Relaxed structures from a DFT study of Bi on Si's site next to Sb on Si's site in Si (Fd-3m)

They can include metastable forms, forms that only their symmetry keeps from distorting, and reference structures, such as a clean host or a free molecule. Many lattices were held, and may come from another functional. Learned potentials proposed many of the starting structures, and made any amorphous part.

A supercell with the defect (1 Bi, 1 Sb and 214 Si atoms), relaxed in r2SCAN:
216
Lattice="16.3327 0 0 0 0 16.3327 0 -16.3327 0" pbc="T T T"
Si 6.132 -15.651 0.685
Si 11.566 -15.651 0.682
Si 0.682 -15.649 0.684
Si 3.405 -12.924 0.682
Si 8.846 -12.929 0.681
Si 14.29 -12.927 0.682
Si 0.681 -10.213 0.678
Si 6.125 -10.207 0.682
Si 11.567 -10.208 0.681
Si 3.406 -7.488 0.681
Si 8.845 -7.487 0.682
Si 14.288 -7.493 0.685
Si 0.681 -4.768 0.684
Si 6.125 -4.769 0.681
Si 11.563 -4.768 0.682
Si 3.406 -2.043 0.683
Si 8.851 -2.044 0.676
Si 14.287 -2.044 0.685
Si 4.766 -14.286 2.036
Si 10.207 -14.289 2.041
Si 15.652 -14.288 2.041
Si 2.046 -11.562 2.038
Si 7.486 -11.568 2.041
Si 12.928 -11.568 2.04
Si 15.65 -8.864 2.024
Si 4.766 -8.845 2.044
Si 10.207 -8.847 2.041
Si 2.045 -6.13 2.039
Si 7.484 -6.127 2.043
Si 12.924 -6.126 2.037
Si 4.767 -3.407 2.039
Si 10.2 -3.406 2.036
Si 15.65 -3.406 2.04
Si 2.044 -0.679 2.04
Si 7.504 -0.68 2.023
Si 12.927 -0.68 2.041
Si 3.41 -15.65 3.393
Si 8.842 -15.651 3.395
Si 14.286 -15.649 3.401
Si 0.681 -12.919 3.39
Si 6.126 -12.93 3.402
Si 11.566 -12.928 3.399
Si 3.405 -10.208 3.403
Si 8.845 -10.207 3.402
Si 14.288 -10.204 3.395
Si 0.685 -7.524 3.366
Si 6.121 -7.483 3.407
Si 11.568 -7.488 3.401
Si 3.398 -4.764 3.4
Si 8.847 -4.769 3.402
Si 14.286 -4.772 3.393
Si 0.684 -2.048 3.394
Si 6.161 -2.049 3.366
Si 11.554 -2.043 3.387
Si 2.047 -14.273 4.743
Si 15.653 -11.556 4.749
Si 15.646 -6.186 4.697
Si 12.907 -3.407 4.739
Si 4.826 -0.675 4.702
Si 10.195 -0.682 4.749
Si 7.491 -14.286 4.761
Si 12.926 -14.287 4.761
Si 4.767 -11.569 4.761
Si 10.207 -11.568 4.761
Si 12.925 -8.851 4.761
Si 2.045 -8.849 4.76
Si 7.484 -8.845 4.762
Si 4.759 -6.122 4.768
Si 10.208 -6.128 4.76
Si 2.039 -3.401 4.761
Si 7.489 -3.407 4.76
Si 15.653 -0.684 4.752
Si 6.134 -15.65 6.117
Si 0.652 -15.603 6.094
Si 11.54 -15.643 6.103
Si 3.403 -12.926 6.125
Si 8.845 -12.924 6.122
Si 14.282 -12.902 6.104
Si 0.681 -10.206 6.121
Si 6.125 -10.208 6.122
Si 11.563 -10.207 6.122
Si 3.398 -7.488 6.129
Si 8.846 -7.488 6.122
Si 14.288 -7.495 6.115
Si 0.661 -4.835 6.052
Si 6.127 -4.764 6.129
Si 11.564 -4.766 6.124
Si 3.476 -2.025 6.051
Si 8.844 -2.043 6.121
Si 14.232 -2.014 6.089
Si 15.46 -3.571 7.313
Si 2.21 -0.501 7.317
Si 4.784 -14.273 7.481
Si 10.201 -14.283 7.485
Si 15.637 -14.245 7.465
Si 2.042 -11.565 7.485
Si 7.49 -11.562 7.481
Si 12.923 -11.561 7.484
Si 10.199 -8.853 7.481
Si 4.768 -8.849 7.483
Si 15.651 -8.847 7.482
Si 2.04 -6.119 7.488
Si 7.489 -6.13 7.483
Si 12.909 -6.15 7.48
Si 4.766 -3.401 7.489
Si 10.204 -3.404 7.484
Si 7.488 -0.679 7.483
Si 12.88 -0.663 7.466
Sb 1.258 -2.636 8.269
Si 8.844 -15.649 8.846
Si 14.16 -15.525 8.754
Si 0.677 -12.921 8.85
Si 6.138 -12.919 8.847
Si 11.548 -12.909 8.847
Si 3.406 -10.206 8.847
Si 8.849 -10.213 8.847
Si 14.288 -10.204 8.845
Si 0.687 -7.494 8.84
Si 6.162 -7.524 8.843
Si 11.554 -7.502 8.846
Si 8.844 -4.768 8.847
Si 6.133 -2.048 8.843
Si 11.557 -2.04 8.849
Si 3.434 -15.603 8.875
Si 3.475 -4.835 8.867
Si 14.238 -4.803 8.872
Bi 15.794 -0.8 10.066
Si 7.487 -14.288 10.209
Si 12.889 -14.251 10.218
Si 2.062 -14.245 10.223
Si 4.778 -11.556 10.207
Si 10.199 -11.559 10.208
Si 15.65 -11.56 10.21
Si 7.504 -8.864 10.21
Si 2.046 -8.847 10.209
Si 12.927 -8.847 10.208
Si 4.831 -6.186 10.214
Si 10.195 -6.138 10.206
Si 15.656 -6.138 10.204
Si 7.487 -3.406 10.211
Si 12.887 -3.422 10.22
Si 4.776 -0.684 10.207
Si 10.199 -0.678 10.21
Si 2.215 -3.571 10.4
Si 11.559 -15.651 11.571
Si 6.126 -15.649 11.574
Si 3.424 -12.902 11.578
Si 8.846 -12.928 11.57
Si 14.288 -12.92 11.572
Si 0.682 -10.204 11.572
Si 6.132 -10.204 11.572
Si 11.566 -10.207 11.571
Si 3.412 -7.495 11.572
Si 8.842 -7.493 11.572
Si 14.287 -7.488 11.573
Si 0.655 -4.803 11.622
Si 6.135 -4.772 11.574
Si 11.542 -4.784 11.577
Si 3.438 -2.014 11.628
Si 8.843 -2.043 11.573
Si 0.774 -15.525 11.7
Si 14.176 -2.132 11.684
Si 4.767 -14.287 12.934
Si 10.204 -14.288 12.933
Si 2.043 -11.561 12.937
Si 7.487 -11.568 12.932
Si 12.927 -11.564 12.933
Si 4.766 -8.851 12.935
Si 10.207 -8.847 12.932
Si 15.652 -8.847 12.933
Si 7.49 -6.126 12.936
Si 12.927 -6.126 12.933
Si 10.201 -3.403 12.936
Si 7.486 -0.68 12.933
Si 15.642 -14.251 12.971
Si 2.047 -6.15 12.951
Si 4.788 -3.407 12.953
Si 15.64 -3.422 12.973
Si 2.062 -0.663 12.98
Si 12.897 -0.672 12.963
Si 8.845 -15.651 14.294
Si 14.289 -15.651 14.301
Si 3.424 -15.643 14.32
Si 0.68 -12.909 14.312
Si 6.128 -12.928 14.294
Si 11.568 -12.929 14.293
Si 3.405 -10.207 14.297
Si 8.847 -10.208 14.293
Si 14.289 -10.207 14.295
Si 0.681 -7.502 14.307
Si 6.126 -7.488 14.292
Si 11.567 -7.489 14.293
Si 3.403 -4.766 14.296
Si 8.846 -4.768 14.297
Si 14.283 -4.784 14.318
Si 0.678 -2.04 14.303
Si 6.14 -2.043 14.306
Si 11.551 -2.043 14.309
Si 2.043 -14.283 15.66
Si 7.487 -14.289 15.653
Si 12.927 -14.288 15.656
Si 4.767 -11.568 15.653
Si 10.207 -11.568 15.653
Si 15.652 -11.559 15.661
Si 2.046 -8.853 15.661
Si 7.486 -8.847 15.653
Si 12.928 -8.847 15.653
Si 4.767 -6.128 15.652
Si 10.207 -6.126 15.653
Si 15.654 -6.138 15.665
Si 2.043 -3.404 15.656
Si 7.492 -3.406 15.66
Si 12.924 -3.403 15.659
Si 4.779 -0.682 15.666
Si 10.201 -0.679 15.659
Si 15.65 -0.678 15.661
